Relaxed crystal structures

ReGaSi (I4mm), relaxed in r2SCAN:
{"group": "I4mm", "cell": {"a": 3.191, "c": 8.025}, "sites": [["Re", "2a", 0, 0, 0], ["Si", "2a", 0, 0, 0.3494], ["Ga", "2a", 0, 0, 0.6754]]}

RuGaAl (Fdd2), relaxed in r2SCAN:
{"group": "Fdd2", "cell": {"a": 4.7, "b": 8.741, "c": 8.059}, "sites": [["Ru", "8a", 0, 0, 0], ["Al", "8a", 0, 0, 0.3273], ["Ga", "8a", 0, 0, 0.667]]}

MoRuGa2Si2 (F222), relaxed in r2SCAN:
{"group": "F222", "cell": {"a": 8.22, "b": 4.664, "c": 8.631}, "sites": [["Mo", "4a", 0, 0, 0], ["Ru", "4c", 0.25, 0.25, 0.25], ["Ga", "8e", 0.3336, 0, 0], ["Si", "8j", 0.5823, 0.25, 0.25]]}

RuOsGa2Al2 (P4/mmm), relaxed in r2SCAN:
{"group": "P4/mmm", "cell": {"a": 3.163, "c": 8.292}, "sites": [["Os", "1a", 0, 0, 0], ["Ru", "1d", 0.5, 0.5, 0.5], ["Al", "2h", 0.5, 0.5, 0.1626], ["Ga", "2g", 0, 0, 0.3368]]}

RuGaAl (P4/mmm), relaxed in r2SCAN:
{"group": "P4/mmm", "cell": {"a": 3.15, "c": 8.335}, "sites": [["Ru", "1a", 0, 0, 0], ["Ru", "1d", 0.5, 0.5, 0.5], ["Al", "2h", 0.5, 0.5, 0.1613], ["Ga", "2g", 0, 0, 0.337]]}

Ru4OsGa5Al5 (I4), relaxed in r2SCAN:
{"group": "I4", "cell": {"a": 7.06, "c": 8.299}, "sites": [["Os", "2a", 0, 0, 0], ["Ru", "8c", 0.2002, 0.4004, 0.0002], ["Al", "2a", 0, 0, 0.3393], ["Al", "8c", 0.1992, 0.3998, 0.3404], ["Ga", "2a", 0, 0, 0.6649], ["Ga", "8c", 0.1994, 0.3994, 0.6651]]}

Ru3OsGa4Al4 (P4mm), relaxed in r2SCAN:
{"group": "P4mm", "cell": {"a": 3.16, "c": 16.585}, "sites": [["Os", "1a", 0, 0, 0], ["Ru", "1b", 0.5, 0.5, 0.2498], ["Ru", "1a", 0, 0, 0.5002], ["Ru", "1b", 0.5, 0.5, 0.7506], ["Al", "1a", 0, 0, 0.1699], ["Al", "1a", 0, 0, 0.6704], ["Al", "1b", 0.5, 0.5, 0.4202], ["Al", "1b", 0.5, 0.5, 0.9199], ["Ga", "1a", 0, 0, 0.3323], ["Ga", "1a", 0, 0, 0.8327], ["Ga", "1b", 0.5, 0.5, 0.5826], ["Ga", "1b", 0.5, 0.5, 0.0832]]}

Ru3OsGa4Al4 (C2), relaxed in r2SCAN:
{"group": "C2", "cell": {"a": 4.697, "b": 8.072, "c": 8.752, "beta": 90.01}, "sites": [["Os", "2a", 0, 0, 0], ["Ru", "2b", 0, 0.5, 0.5], ["Ru", "4c", 0.2499, 0.25, 0.2506], ["Al", "2a", 0, 0.3283, 0], ["Al", "2b", 0, 0.8272, 0.5], ["Al", "4c", 0.2491, 0.5777, 0.2508], ["Ga", "2a", 0, 0.6665, 0], ["Ga", "2b", 0, 0.1668, 0.5], ["Ga", "4c", 0.2509, 0.9164, 0.2506]]}

Ru3OsGa4Al4 (P3212), relaxed in r2SCAN:
{"group": "P3_212", "cell": {"a": 9.339, "c": 6.596}, "sites": [["Os", "3a", 0.2511, 0.7489, "2/3"], ["Ru", "3a", 0.7509, 0.2491, "2/3"], ["Ru", "6c", 0.251, 0.2485, 0.6668], ["Al", "3a", 0.4167, 0.5833, "2/3"], ["Al", "3a", 0.9157, 0.0843, "2/3"], ["Al", "6c", 0.4152, 0.0842, 0.6669], ["Ga", "3a", 0.0846, 0.9154, "2/3"], ["Ga", "3a", 0.5854, 0.4146, "2/3"], ["Ga", "6c", 0.0834, 0.4147, 0.6674]]}
